Relaxed surfaces of PtCu3 (Pm-3m)

Miller indices refer to the conventional cell with roughly a = 3.7 Å. A slab's termination, or an adsorbate's site, needn't be the most stable one. Unless it was free, the lattice is the bulk crystal's, which may come from another functional.

A (111) slab (21 Cu and 7 Pt atoms), relaxed in r2SCAN:
28
Lattice="5.2103 0 0 2.6051 4.5122 0 0 0 26.9825" pbc="T T F"
Pt 0 0 7.149
Cu 2.605 0.028 7.138
Cu 1.327 2.242 7.138
Cu 3.884 2.242 7.138
Cu 1.305 0.753 9.244
Cu 3.905 0.753 9.244
Cu 2.605 3.005 9.244
Pt 5.21 3.008 9.241
Pt 2.605 1.504 11.362
Cu 5.21 1.506 11.366
Cu 3.909 3.759 11.366
Cu 6.511 3.759 11.366
Pt 0 0 13.491
Cu 2.605 0 13.491
Cu 1.303 2.256 13.491
Cu 3.908 2.256 13.491
Cu 1.304 0.753 15.617
Cu 3.906 0.753 15.617
Cu 2.605 3.007 15.617
Pt 5.21 3.008 15.62
Pt 2.605 1.504 17.741
Cu 5.21 1.507 17.738
Cu 3.91 3.759 17.738
Cu 6.51 3.759 17.738
Pt 0 0 19.833
Cu 3.932 2.27 19.845
Cu 6.489 2.27 19.845
Cu 5.21 4.484 19.845

A (221) slab (27 Cu and 9 Pt atoms), relaxed in r2SCAN with the first 16 atoms held:
36
Lattice="5.2103 0 0 2.6051 7.8154 0 0 0 24.6586" pbc="T T F"
Pt 2.605 6.079 10.18
Cu 5.21 6.079 10.18
Cu 1.303 3.908 10.794
Cu 3.908 3.908 10.794
Cu 2.605 1.737 11.408
Pt 5.21 1.737 11.408
Cu 3.908 7.381 12.022
Cu 6.513 7.381 12.022
Cu 2.605 5.21 12.636
Pt 5.21 5.21 12.636
Cu 1.303 3.039 13.25
Cu 3.908 3.039 13.25
Pt 2.605 0.868 13.864
Cu 5.21 0.868 13.864
Cu 3.908 6.513 14.478
Cu 6.513 6.513 14.478
Cu 1.26 1.256 7.279
Cu 3.95 1.256 7.279
Cu 2.605 6.958 7.746
Pt 5.21 6.951 7.77
Cu 3.933 4.792 8.336
Cu 6.487 4.792 8.336
Pt 2.605 2.677 8.912
Cu 5.21 2.677 8.909
Cu 1.304 0.456 9.595
Cu 3.906 0.456 9.595
Pt 2.605 4.322 15.062
Cu 5.21 4.327 15.055
Cu 1.312 2.121 15.754
Cu 3.898 2.121 15.754
Pt 2.605 7.783 16.304
Cu 5.21 7.773 16.321
Cu 3.931 5.676 16.893
Cu 6.49 5.676 16.893
Pt 5.21 3.539 17.43
Cu 2.605 3.548 17.454

A (100) slab (12 Cu and 4 Pt atoms), relaxed in r2SCAN with the first 8 atoms held:
16
Lattice="3.6842 0 0 0 3.6842 0 0 0 27.1147" pbc="T T F"
Cu 1.842 0 10.794
Cu 0 1.842 10.794
Pt 0 0 12.636
Cu 1.842 1.842 12.636
Cu 1.842 0 14.478
Cu 0 1.842 14.478
Pt 0 0 16.321
Cu 1.842 1.842 16.321
Cu 1.842 0 7.169
Cu 0 1.842 7.169
Pt 0 0 8.939
Cu 1.842 1.842 8.948
Cu 1.842 0 18.176
Cu 0 1.842 18.176
Pt 0 0 19.982
Cu 1.842 1.842 19.968

A (110) slab (36 Cu and 12 Pt atoms), relaxed in r2SCAN:
48
Lattice="5.2103 0 0 0 7.3684 0 0 0 29.8508" pbc="T T F"
Pt 0 0 7.261
Cu 2.605 0 7.269
Cu 1.283 1.856 8.454
Cu 3.927 1.856 8.454
Cu 1.283 5.512 8.454
Cu 3.927 5.512 8.454
Cu 0 3.684 9.645
Pt 2.605 3.684 9.646
Cu 0 0 9.769
Pt 2.605 0 9.778
Cu 1.304 1.864 11.024
Cu 3.907 1.864 11.024
Cu 1.304 5.504 11.024
Cu 3.907 5.504 11.024
Pt 0 0 12.327
Cu 2.605 0 12.342
Pt 0 3.684 12.316
Cu 2.605 3.684 12.305
Cu 1.303 1.843 13.625
Cu 3.908 1.843 13.625
Cu 1.303 5.525 13.625
Cu 3.908 5.525 13.625
Cu 0 0 14.929
Pt 2.605 0 14.936
Cu 0 3.684 14.922
Pt 2.605 3.684 14.915
Cu 1.303 1.841 16.226
Cu 3.908 1.841 16.226
Cu 1.303 5.527 16.226
Cu 3.908 5.527 16.226
Pt 0 0 17.535
Cu 2.605 0 17.546
Pt 0 3.684 17.524
Cu 2.605 3.684 17.509
Cu 1.304 1.82 18.827
Cu 3.907 1.82 18.827
Cu 1.304 5.548 18.827
Cu 3.907 5.548 18.827
Cu 0 3.684 20.081
Pt 2.605 3.684 20.072
Cu 0 0 20.206
Pt 2.605 0 20.205
Cu 1.283 1.828 21.396
Cu 3.927 1.828 21.396
Cu 1.283 5.54 21.396
Cu 3.927 5.54 21.396
Pt 0 3.684 22.59
Cu 2.605 3.684 22.582
